Relaxed crystal structures

Sr2GaO3Br (P4/nmm), relaxed in r2SCAN:
{"group": "P4/nmm", "origin": 2, "cell": {"a": 3.889, "c": 15.764}, "sites": [["Sr", "2c", 0.25, 0.25, 0.0865], ["Sr", "2c", 0.25, 0.25, 0.3143], ["Ga", "2c", 0.25, 0.25, 0.8126], ["O", "2c", 0.25, 0.25, 0.9312], ["O", "4f", 0.75, 0.25, 0.2103], ["Br", "2c", 0.25, 0.25, 0.5935]]}
